Relaxed surfaces of Ta7Pd3Ni18 (P21/m)

Miller indices refer to the conventional cell with roughly a = 4.6 Å, b = 5.2 Å, c = 29.7 Å, beta = 92.5°. A slab's termination, or an adsorbate's site, needn't be the most stable one. Unless it was free, the lattice is the bulk crystal's, which may come from another functional.

A (001) slab with H added as an adsorbate (HNi72Pd12Ta28), relaxed in RPBE with the first 96 atoms held:
113
Lattice="4.6518 5.2557 0 -4.6518 5.2557 0 0 0 42.739" pbc="T T F"
Pd 0.795 3.942 5.935
Pd 0.795 9.198 5.935
Pd -1.535 2.635 6.218
Pd -1.535 5.248 6.218
Pd 3.117 5.248 6.218
Pd -1.535 7.891 6.218
Ta 0.806 1.314 6.539
Ta 0.806 6.57 6.539
Ta -2.477 3.942 8.422
Ta 2.175 3.942 8.422
Ni -0.068 2.636 8.507
Ni -0.068 5.247 8.507
Ni 4.583 5.247 8.507
Ni -2.379 6.57 8.533
Ni 2.273 6.57 8.533
Ni -0.068 7.892 8.507
Ta 0.764 1.314 10.633
Ni -1.584 2.631 10.586
Ni 0.666 3.942 10.601
Ni -1.584 5.253 10.586
Ni 3.068 5.253 10.586
Ta 0.764 6.57 10.633
Ni -1.584 7.887 10.586
Ni 0.666 9.198 10.601
Ni -0.099 2.649 12.731
Ta -2.447 3.942 12.697
Ta 2.205 3.942 12.697
Ni -0.099 5.235 12.731
Ni 4.553 5.235 12.731
Ni -2.343 6.57 12.711
Ni 2.308 6.57 12.711
Ni -0.099 7.905 12.731
Ta 0.757 1.314 14.815
Ni -1.588 2.632 14.845
Ni 0.715 3.942 14.826
Ni -1.588 5.252 14.845
Ni 3.063 5.252 14.845
Ta 0.757 6.57 14.815
Ni -1.588 7.888 14.845
Ni 0.715 9.198 14.826
Ni 1.569 2.632 16.945
Ni -3.082 5.252 16.945
Ni 1.569 5.252 16.945
Ni 1.569 7.887 16.945
Ni -0.748 1.314 16.951
Ta -0.756 3.942 16.959
Ni -0.748 6.57 16.951
Ta -0.756 9.198 16.959
Ni 0.087 2.623 19.064
Ni -2.242 3.942 19.066
Ni 2.41 3.942 19.066
Ni -4.565 5.26 19.064
Ni 0.087 5.26 19.064
Ta -2.237 6.57 19.055
Ta 2.414 6.57 19.055
Ni 0.087 7.879 19.064
Ni 0.926 1.314 21.173
Ni -1.404 2.633 21.175
Ta 0.921 3.942 21.184
Ni -1.404 5.251 21.175
Ni 3.248 5.251 21.175
Ni 0.926 6.57 21.173
Ni -1.404 7.888 21.175
Ta 0.921 9.198 21.184
Ta -0.56 1.314 23.28
Ni 1.766 2.624 23.294
Ni -0.569 3.942 23.288
Ni -2.886 5.26 23.294
Ni 1.766 5.26 23.294
Ta -0.56 6.57 23.28
Ni 1.766 7.88 23.294
Ni -0.569 9.198 23.288
Ni 0.272 2.624 25.394
Ta -2.074 3.942 25.424
Ta 2.578 3.942 25.424
Ni -4.38 5.26 25.394
Ni 0.272 5.26 25.394
Ni -2.032 6.57 25.413
Ni 2.62 6.57 25.413
Ni 0.272 7.879 25.394
Ta 1.13 1.314 27.542
Ni -1.217 2.607 27.508
Ni 1.027 3.942 27.528
Ni -1.217 5.277 27.508
Ni 3.434 5.277 27.508
Ta 1.13 6.57 27.542
Ni -1.217 7.863 27.508
Ni 1.027 9.198 27.528
Ta -2.081 3.942 29.606
Ta 2.571 3.942 29.606
Ni -1.982 6.57 29.638
Ni 2.67 6.57 29.638
Ni 0.268 2.625 29.653
Ni -4.384 5.259 29.653
Ni 0.268 5.259 29.653
Ni 0.268 7.881 29.653
Ni -1.262 2.611 31.732
Ni 1.044 3.937 31.692
Ni 3.385 5.239 31.74
Ni -1.25 5.254 31.722
Ni -1.266 7.874 31.733
Ni 1.05 9.197 31.702
Ta -3.491 6.558 31.816
Ta 1.16 6.566 31.824
Ta -2.174 3.934 33.705
Ta 2.479 3.942 33.759
Pd 0.186 2.625 33.988
Pd -4.458 5.255 34.039
Pd 0.168 5.263 33.999
Pd 0.19 7.873 33.994
Pd -2.14 6.593 34.308
Pd 2.505 6.603 34.438
H 3.343 5.029 35.215

A (001) slab with H added as an adsorbate (HNi72Pd12Ta28), relaxed in RPBE with the first 96 atoms held:
113
Lattice="4.6518 5.2557 0 -4.6518 5.2557 0 0 0 42.739" pbc="T T F"
Pd 0.795 3.942 5.935
Pd 0.795 9.198 5.935
Pd -1.535 2.635 6.218
Pd -1.535 5.248 6.218
Pd 3.117 5.248 6.218
Pd -1.535 7.891 6.218
Ta 0.806 1.314 6.539
Ta 0.806 6.57 6.539
Ta -2.477 3.942 8.422
Ta 2.175 3.942 8.422
Ni -0.068 2.636 8.507
Ni -0.068 5.247 8.507
Ni 4.583 5.247 8.507
Ni -2.379 6.57 8.533
Ni 2.273 6.57 8.533
Ni -0.068 7.892 8.507
Ta 0.764 1.314 10.633
Ni -1.584 2.631 10.586
Ni 0.666 3.942 10.601
Ni -1.584 5.253 10.586
Ni 3.068 5.253 10.586
Ta 0.764 6.57 10.633
Ni -1.584 7.887 10.586
Ni 0.666 9.198 10.601
Ni -0.099 2.649 12.731
Ta -2.447 3.942 12.697
Ta 2.205 3.942 12.697
Ni -0.099 5.235 12.731
Ni 4.553 5.235 12.731
Ni -2.343 6.57 12.711
Ni 2.308 6.57 12.711
Ni -0.099 7.905 12.731
Ta 0.757 1.314 14.815
Ni -1.588 2.632 14.845
Ni 0.715 3.942 14.826
Ni -1.588 5.252 14.845
Ni 3.063 5.252 14.845
Ta 0.757 6.57 14.815
Ni -1.588 7.888 14.845
Ni 0.715 9.198 14.826
Ni 1.569 2.632 16.945
Ni -3.082 5.252 16.945
Ni 1.569 5.252 16.945
Ni 1.569 7.887 16.945
Ni -0.748 1.314 16.951
Ta -0.756 3.942 16.959
Ni -0.748 6.57 16.951
Ta -0.756 9.198 16.959
Ni 0.087 2.623 19.064
Ni -2.242 3.942 19.066
Ni 2.41 3.942 19.066
Ni -4.565 5.26 19.064
Ni 0.087 5.26 19.064
Ta -2.237 6.57 19.055
Ta 2.414 6.57 19.055
Ni 0.087 7.879 19.064
Ni 0.926 1.314 21.173
Ni -1.404 2.633 21.175
Ta 0.921 3.942 21.184
Ni -1.404 5.251 21.175
Ni 3.248 5.251 21.175
Ni 0.926 6.57 21.173
Ni -1.404 7.888 21.175
Ta 0.921 9.198 21.184
Ta -0.56 1.314 23.28
Ni 1.766 2.624 23.294
Ni -0.569 3.942 23.288
Ni -2.886 5.26 23.294
Ni 1.766 5.26 23.294
Ta -0.56 6.57 23.28
Ni 1.766 7.88 23.294
Ni -0.569 9.198 23.288
Ni 0.272 2.624 25.394
Ta -2.074 3.942 25.424
Ta 2.578 3.942 25.424
Ni -4.38 5.26 25.394
Ni 0.272 5.26 25.394
Ni -2.032 6.57 25.413
Ni 2.62 6.57 25.413
Ni 0.272 7.879 25.394
Ta 1.13 1.314 27.542
Ni -1.217 2.607 27.508
Ni 1.027 3.942 27.528
Ni -1.217 5.277 27.508
Ni 3.434 5.277 27.508
Ta 1.13 6.57 27.542
Ni -1.217 7.863 27.508
Ni 1.027 9.198 27.528
Ta -2.081 3.942 29.606
Ta 2.571 3.942 29.606
Ni -1.982 6.57 29.638
Ni 2.67 6.57 29.638
Ni 0.268 2.625 29.653
Ni -4.384 5.259 29.653
Ni 0.268 5.259 29.653
Ni 0.268 7.881 29.653
Ni 1.064 3.934 31.718
Ni -1.259 5.264 31.73
Ni -1.258 7.87 31.73
Ni 1.064 9.204 31.721
Ni -1.245 2.624 31.751
Ni 3.41 5.261 31.752
Ta -3.487 6.568 31.806
Ta 1.156 6.569 31.785
Ta 2.532 3.926 33.711
Ta -2.12 3.955 33.714
Pd 0.223 2.624 34.048
Pd 0.197 5.265 33.983
Pd 0.198 7.872 33.984
Pd -4.43 5.257 34.058
Pd 2.521 6.568 34.215
Pd -2.098 6.569 34.506
H 0.927 1.321 35.236

A (001) slab with OH added as an adsorbate (HNi72OPd12Ta28), relaxed in RPBE with the first 96 atoms held:
114
Lattice="4.6518 5.2557 0 -4.6518 5.2557 0 0 0 42.739" pbc="T T F"
Pd 0.795 3.942 5.935
Pd 0.795 9.198 5.935
Pd -1.535 2.635 6.218
Pd -1.535 5.248 6.218
Pd 3.117 5.248 6.218
Pd -1.535 7.891 6.218
Ta 0.806 1.314 6.539
Ta 0.806 6.57 6.539
Ta -2.477 3.942 8.422
Ta 2.175 3.942 8.422
Ni -0.068 2.636 8.507
Ni -0.068 5.247 8.507
Ni 4.583 5.247 8.507
Ni -2.379 6.57 8.533
Ni 2.273 6.57 8.533
Ni -0.068 7.892 8.507
Ta 0.764 1.314 10.633
Ni -1.584 2.631 10.586
Ni 0.666 3.942 10.601
Ni -1.584 5.253 10.586
Ni 3.068 5.253 10.586
Ta 0.764 6.57 10.633
Ni -1.584 7.887 10.586
Ni 0.666 9.198 10.601
Ni -0.099 2.649 12.731
Ta -2.447 3.942 12.697
Ta 2.205 3.942 12.697
Ni -0.099 5.235 12.731
Ni 4.553 5.235 12.731
Ni -2.343 6.57 12.711
Ni 2.308 6.57 12.711
Ni -0.099 7.905 12.731
Ta 0.757 1.314 14.815
Ni -1.588 2.632 14.845
Ni 0.715 3.942 14.826
Ni -1.588 5.252 14.845
Ni 3.063 5.252 14.845
Ta 0.757 6.57 14.815
Ni -1.588 7.888 14.845
Ni 0.715 9.198 14.826
Ni 1.569 2.632 16.945
Ni -3.082 5.252 16.945
Ni 1.569 5.252 16.945
Ni 1.569 7.887 16.945
Ni -0.748 1.314 16.951
Ta -0.756 3.942 16.959
Ni -0.748 6.57 16.951
Ta -0.756 9.198 16.959
Ni 0.087 2.623 19.064
Ni -2.242 3.942 19.066
Ni 2.41 3.942 19.066
Ni -4.565 5.26 19.064
Ni 0.087 5.26 19.064
Ta -2.237 6.57 19.055
Ta 2.414 6.57 19.055
Ni 0.087 7.879 19.064
Ni 0.926 1.314 21.173
Ni -1.404 2.633 21.175
Ta 0.921 3.942 21.184
Ni -1.404 5.251 21.175
Ni 3.248 5.251 21.175
Ni 0.926 6.57 21.173
Ni -1.404 7.888 21.175
Ta 0.921 9.198 21.184
Ta -0.56 1.314 23.28
Ni 1.766 2.624 23.294
Ni -0.569 3.942 23.288
Ni -2.886 5.26 23.294
Ni 1.766 5.26 23.294
Ta -0.56 6.57 23.28
Ni 1.766 7.88 23.294
Ni -0.569 9.198 23.288
Ni 0.272 2.624 25.394
Ta -2.074 3.942 25.424
Ta 2.578 3.942 25.424
Ni -4.38 5.26 25.394
Ni 0.272 5.26 25.394
Ni -2.032 6.57 25.413
Ni 2.62 6.57 25.413
Ni 0.272 7.879 25.394
Ta 1.13 1.314 27.542
Ni -1.217 2.607 27.508
Ni 1.027 3.942 27.528
Ni -1.217 5.277 27.508
Ni 3.434 5.277 27.508
Ta 1.13 6.57 27.542
Ni -1.217 7.863 27.508
Ni 1.027 9.198 27.528
Ta -2.081 3.942 29.606
Ta 2.571 3.942 29.606
Ni -1.982 6.57 29.638
Ni 2.67 6.57 29.638
Ni 0.268 2.625 29.653
Ni -4.384 5.259 29.653
Ni 0.268 5.259 29.653
Ni 0.268 7.881 29.653
Ni -1.235 2.613 31.711
Ni 1.057 3.942 31.726
Ni -1.237 5.271 31.71
Ni 1.064 9.198 31.688
Ta 1.156 1.329 31.769
Ni 3.371 5.225 31.764
Ta 1.154 6.555 31.763
Ni -1.275 7.906 31.753
Ta -2.077 3.947 33.668
Pd 0.269 2.625 34.002
Pd -4.385 5.267 33.953
Pd 0.263 5.272 33.992
Pd 0.267 7.884 33.952
Ta 2.555 3.943 34.134
Pd -2.065 6.545 34.149
Pd 2.589 6.613 34.128
O 2.787 3.999 36.033
H 3.166 4.603 36.688
